Relaxed crystal structures

Nb3Mo7 (C2/m), relaxed in r2SCAN:
{"group": "C2/m", "cell": {"a": 13.534, "b": 4.513, "c": 5.53, "beta": 105.75}, "sites": [["Nb", "2a", 0, 0, 0], ["Nb", "4i", 0.1993, 0, 0.7999], ["Mo", "2c", 0, 0, 0.5], ["Mo", "4i", 0.1997, 0, 0.3027], ["Mo", "4i", 0.3998, 0, 0.6004], ["Mo", "4i", 0.4014, 0, 0.1025]]}

NbMo5Si2 (P-4m2), relaxed in r2SCAN:
{"group": "P-4m2", "cell": {"a": 4.919, "c": 4.914}, "sites": [["Nb", "1a", 0, 0, 0], ["Mo", "1d", 0, 0, 0.5], ["Mo", "4k", 0.2509, 0.5, 0.2499], ["Si", "2g", 0, 0.5, 0.7469]]}

NbMo4ReSi2 (P-4m2), relaxed in r2SCAN:
{"group": "P-4m2", "cell": {"a": 4.891, "c": 4.929}, "sites": [["Nb", "1a", 0, 0, 0], ["Re", "1d", 0, 0, 0.5], ["Mo", "4k", 0.2499, 0.5, 0.2497], ["Si", "2g", 0, 0.5, 0.7444]]}

NbMo3B4 (Cm), relaxed in r2SCAN:
{"group": "Cm", "cell": {"a": 6.375, "b": 6.194, "c": 4.565, "beta": 110.45}, "sites": [["Nb", "2a", 0.073, 0, 0.292], ["Mo", "2a", 0.5709, 0, 0.2809], ["Mo", "4b", 0.9271, 0.2485, 0.708], ["B", "2a", 0.2227, 0, 0.88], ["B", "2a", 0.7163, 0, 0.873], ["B", "4b", 0.7782, 0.249, 0.1124]]}

Ti16B16H (Pmm2), no spin, relaxed in r2SCAN:
{"group": "Pmm2", "cell": {"a": 6.549, "b": 6.101, "c": 8.507}, "sites": [["Ti", "2e", 0.2512, 0, 0.1446], ["Ti", "2f", 0.2491, 0.5, 0.146], ["Ti", "2g", 0, 0.2522, 0.3602], ["Ti", "2h", 0.5, 0.2492, 0.358], ["Ti", "1a", 0, 0, 0.6468], ["Ti", "1b", 0, 0.5, 0.6473], ["Ti", "1c", 0.5, 0, 0.6477], ["Ti", "1d", 0.5, 0.5, 0.6466], ["Ti", "4i", 0.251, 0.2506, 0.8574], ["B", "2e", 0.253, 0, 0.4481], ["B", "2f", 0.2502, 0.5, 0.4449], ["B", "4i", 0.2504, 0.2502, 0.5612], ["B", "1a", 0, 0, 0.9423], ["B", "1b", 0, 0.5, 0.9412], ["B", "1c", 0.5, 0, 0.9429], ["B", "1d", 0.5, 0.5, 0.9443], ["B", "2g", 0, 0.2532, 0.0554], ["B", "2h", 0.5, 0.2499, 0.0602], ["H", "1a", 0, 0, 0.2468]]}

TiB (Cmcm), no spin, relaxed in r2SCAN:
{"group": "Cmcm", "cell": {"a": 3.279, "b": 8.469, "c": 3.048}, "sites": [["Ti", "4c", 0, 0.1438, 0.25], ["B", "4c", 0, 0.4415, 0.25]]}

NbMo3B5 (Cmcm), relaxed in r2SCAN:
{"group": "Cmcm", "cell": {"a": 3.184, "b": 36.34, "c": 3.09}, "sites": [["Nb", "4c", 0, 0.6542, 0.25], ["Mo", "4c", 0, 0.0334, 0.25], ["Mo", "4c", 0, 0.4174, 0.25], ["Mo", "4c", 0, 0.2747, 0.25], ["B", "4c", 0, 0.4861, 0.25], ["B", "4c", 0, 0.1025, 0.25], ["B", "4c", 0, 0.8713, 0.25], ["B", "4c", 0, 0.8206, 0.25], ["B", "4c", 0, 0.2058, 0.25]]}

NbMo4B5 (I41/a), relaxed in r2SCAN:
{"group": "I4_1/a", "origin": 1, "cell": {"a": 7.008, "c": 17.099}, "sites": [["Nb", "8e", 0, 0, 0.1995], ["Mo", "16f", 0.2003, 0.4007, 0.1964], ["Mo", "16f", 0.4024, 0.7999, 0.1967], ["B", "8e", 0, 0, 0.3461], ["B", "16f", 0.1992, 0.3985, 0.3448], ["B", "16f", 0.398, 0.8005, 0.3449]]}

Nb2Mo7RuB10 (P1), relaxed in r2SCAN:
{"group": "P1", "cell": {"a": 7.046, "b": 6.951, "c": 4.552, "alpha": 80.81, "beta": 108.21, "gamma": 91.12}, "sites": [["Nb", "1a", 0.108, 0.071, 0.293], ["Ru", "1a", 0.4991, 0.8709, 0.2637], ["Mo", "1a", 0.9034, 0.6707, 0.2789], ["Mo", "1a", 0.3076, 0.4803, 0.2823], ["Mo", "1a", 0.704, 0.2737, 0.2789], ["Mo", "1a", 0.8934, 0.9334, 0.7084], ["Mo", "1a", 0.2905, 0.7314, 0.7055], ["Nb", "1a", 0.6874, 0.5319, 0.6939], ["Mo", "1a", 0.0933, 0.3309, 0.7087], ["Mo", "1a", 0.4895, 0.1294, 0.7041], ["B", "1a", 0.2249, 0.0138, 0.8738], ["B", "1a", 0.6207, 0.8174, 0.8711], ["B", "1a", 0.025, 0.6158, 0.8703], ["B", "1a", 0.422, 0.4121, 0.873], ["B", "1a", 0.8247, 0.2137, 0.8746], ["B", "1a", 0.7693, 0.989, 0.1134], ["B", "1a", 0.376, 0.1904, 0.1144], ["B", "1a", 0.9719, 0.3909, 0.1119], ["B", "1a", 0.5692, 0.5921, 0.1049], ["B", "1a", 0.1706, 0.789, 0.1089]]}

Nb4Mo14Ru2B20H (P1), no spin, relaxed in r2SCAN:
{"group": "P1", "cell": {"a": 7.049, "b": 6.956, "c": 9.151, "alpha": 80.84, "beta": 108.12, "gamma": 91.13}, "sites": [["Nb", "1a", 0.108, 0.071, 0.1465], ["Ru", "1a", 0.4967, 0.8711, 0.1292], ["Mo", "1a", 0.903, 0.6695, 0.1389], ["Mo", "1a", 0.3024, 0.4834, 0.1368], ["Mo", "1a", 0.7057, 0.2733, 0.1346], ["Mo", "1a", 0.8925, 0.9327, 0.3545], ["Mo", "1a", 0.2911, 0.7319, 0.3532], ["Nb", "1a", 0.6894, 0.5348, 0.3495], ["Mo", "1a", 0.0928, 0.3301, 0.3549], ["Mo", "1a", 0.4895, 0.1229, 0.3571], ["B", "1a", 0.2234, 0.0128, 0.4373], ["B", "1a", 0.6217, 0.8161, 0.4393], ["B", "1a", 0.0256, 0.6159, 0.4348], ["B", "1a", 0.4211, 0.4117, 0.4421], ["B", "1a", 0.8293, 0.2111, 0.443], ["B", "1a", 0.7692, 0.9874, 0.0563], ["B", "1a", 0.3725, 0.1884, 0.0499], ["B", "1a", 0.9709, 0.3906, 0.0543], ["B", "1a", 0.5677, 0.595, 0.0483], ["B", "1a", 0.1689, 0.7896, 0.0538], ["Nb", "1a", 0.1084, 0.0699, 0.6471], ["Ru", "1a", 0.4964, 0.869, 0.6333], ["Mo", "1a", 0.9043, 0.6698, 0.6393], ["Mo", "1a", 0.3067, 0.4801, 0.641], ["Mo", "1a", 0.7042, 0.2742, 0.6398], ["Mo", "1a", 0.8928, 0.9325, 0.8542], ["Mo", "1a", 0.2891, 0.7307, 0.8524], ["Nb", "1a", 0.6869, 0.5313, 0.8463], ["Mo", "1a", 0.0921, 0.3304, 0.854], ["Mo", "1a", 0.4899, 0.1289, 0.8514], ["B", "1a", 0.2233, 0.0126, 0.9358], ["B", "1a", 0.6206, 0.8172, 0.9345], ["B", "1a", 0.0227, 0.6165, 0.9333], ["B", "1a", 0.4209, 0.412, 0.9341], ["B", "1a", 0.8253, 0.2125, 0.9359], ["B", "1a", 0.7703, 0.9875, 0.5593], ["B", "1a", 0.3753, 0.1897, 0.5587], ["B", "1a", 0.9725, 0.3903, 0.556], ["B", "1a", 0.5687, 0.592, 0.5534], ["B", "1a", 0.1693, 0.7887, 0.5538], ["H", "1a", 0.5405, 0.3429, 0.2429]]}

NbMo4As4 (I4/m), relaxed in r2SCAN:
{"group": "I4/m", "cell": {"a": 9.714, "c": 3.293}, "sites": [["Nb", "2a", 0, 0, 0], ["Mo", "8h", 0.2978, 0.3777, 0], ["As", "8h", 0.0587, 0.2838, 0]]}

NbMo3B5 (Cmcm), relaxed in revTPSS:
{"group": "Cmcm", "cell": {"a": 3.174, "b": 36.222, "c": 3.082}, "sites": [["Nb", "4c", 0, 0.6542, 0.25], ["Mo", "4c", 0, 0.0335, 0.25], ["Mo", "4c", 0, 0.4174, 0.25], ["Mo", "4c", 0, 0.2747, 0.25], ["B", "4c", 0, 0.4859, 0.25], ["B", "4c", 0, 0.1024, 0.25], ["B", "4c", 0, 0.8712, 0.25], ["B", "4c", 0, 0.8207, 0.25], ["B", "4c", 0, 0.2058, 0.25]]}

NbMo3B5 (I41/amd), relaxed in r2SCAN:
{"group": "I4_1/amd", "origin": 1, "cell": {"a": 3.137, "c": 72.673}, "sites": [["Nb", "8e", 0, 0, 0.048], ["Mo", "8e", 0, 0, 0.1417], ["Mo", "8e", 0, 0, 0.3337], ["Mo", "8e", 0, 0, 0.2624], ["B", "8e", 0, 0, 0.368], ["B", "8e", 0, 0, 0.1761], ["B", "8e", 0, 0, 0.4394], ["B", "8e", 0, 0, 0.4646], ["B", "8e", 0, 0, 0.2279]]}
